Relaxed crystal structures

Fe2B3 (Cmcm), relaxed in r2SCAN:
{"group": "Cmcm", "cell": {"a": 3.029, "b": 17.752, "c": 2.912}, "sites": [["Fe", "4c", 0, 0.4223, 0.25], ["Fe", "4c", 0, 0.7025, 0.25], ["B", "4c", 0, 0.0244, 0.25], ["B", "4c", 0, 0.1214, 0.25], ["B", "4c", 0, 0.8226, 0.25]]}

FeB3 (P21/m), relaxed in r2SCAN:
{"group": "P2_1/m", "cell": {"a": 3.793, "b": 2.827, "c": 5.48, "beta": 100.68}, "sites": [["Fe", "2e", 0.912, 0.25, 0.1879], ["B", "2e", 0.3751, 0.25, 0.0474], ["B", "2e", 0.4875, 0.25, 0.3829], ["B", "2e", 0.1753, 0.25, 0.5603]]}

Fe2B3 (P21/m), relaxed in r2SCAN:
{"group": "P2_1/m", "cell": {"a": 3.962, "b": 2.888, "c": 13.674, "beta": 97.84}, "sites": [["Fe", "2e", 0.2605, 0.75, 0.0285], ["Fe", "2e", 0.0933, 0.25, 0.172], ["Fe", "2e", 0.6196, 0.75, 0.2333], ["Fe", "2e", 0.4243, 0.25, 0.3776], ["B", "2e", 0.7869, 0.75, 0.0885], ["B", "2e", 0.5645, 0.25, 0.1165], ["B", "2e", 0.1463, 0.75, 0.2896], ["B", "2e", 0.9056, 0.25, 0.3218], ["B", "2e", 0.9987, 0.25, 0.455], ["B", "2e", 0.6724, 0.25, 0.5218]]}

Fe3B5 (P21/m), relaxed in r2SCAN:
{"group": "P2_1/m", "cell": {"a": 3.918, "b": 2.874, "c": 10.925, "beta": 95.37}, "sites": [["Fe", "2e", 0.1431, 0.25, 0.0908], ["Fe", "2e", 0.6654, 0.75, 0.1635], ["Fe", "2e", 0.4457, 0.25, 0.3471], ["B", "2e", 0.6247, 0.25, 0.018], ["B", "2e", 0.1811, 0.75, 0.2369], ["B", "2e", 0.9334, 0.25, 0.2774], ["B", "2e", 0.0044, 0.25, 0.443], ["B", "2e", 0.6677, 0.25, 0.5273]]}

FeB2 (P21/m), relaxed in r2SCAN:
{"group": "P2_1/m", "cell": {"a": 3.882, "b": 2.852, "c": 8.159, "beta": 89.73}, "sites": [["Fe", "2e", 0.2522, 0.75, 0.0533], ["Fe", "2e", 0.99, 0.25, 0.2963], ["B", "2e", 0.7549, 0.75, 0.1444], ["B", "2e", 0.4961, 0.25, 0.2013], ["B", "2e", 0.5201, 0.25, 0.4226], ["B", "2e", 0.1612, 0.25, 0.5369]]}

FeB7 (Imm2), relaxed in r2SCAN:
{"group": "Imm2", "cell": {"a": 5.905, "b": 10.34, "c": 8.132}, "sites": [["Fe", "4c", 0.1881, 0, 0], ["Fe", "4c", 0.2147, 0, 0.4227], ["B", "4d", 0, 0.0836, 0.6591], ["B", "4d", 0, 0.0901, 0.2213], ["B", "4d", 0, 0.1643, 0.4565], ["B", "4d", 0, 0.3377, 0.799], ["B", "4d", 0, 0.4001, 0.0035], ["B", "4d", 0, 0.4138, 0.5979], ["B", "8e", 0.156, 0.188, 0.793], ["B", "8e", 0.1563, 0.3088, 0.4618], ["B", "8e", 0.2491, 0.1689, 0.5846], ["B", "8e", 0.2492, 0.3272, 0.6725]]}

FeB2 (R-3m), relaxed in r2SCAN:
{"group": "R-3m", "cell": {"a": 2.91, "c": 19.179}, "sites": [["Fe", "6c", 0, 0, 0.0782], ["B", "6c", 0, 0, 0.3333], ["B", "6c", 0, 0, 0.1846]]}
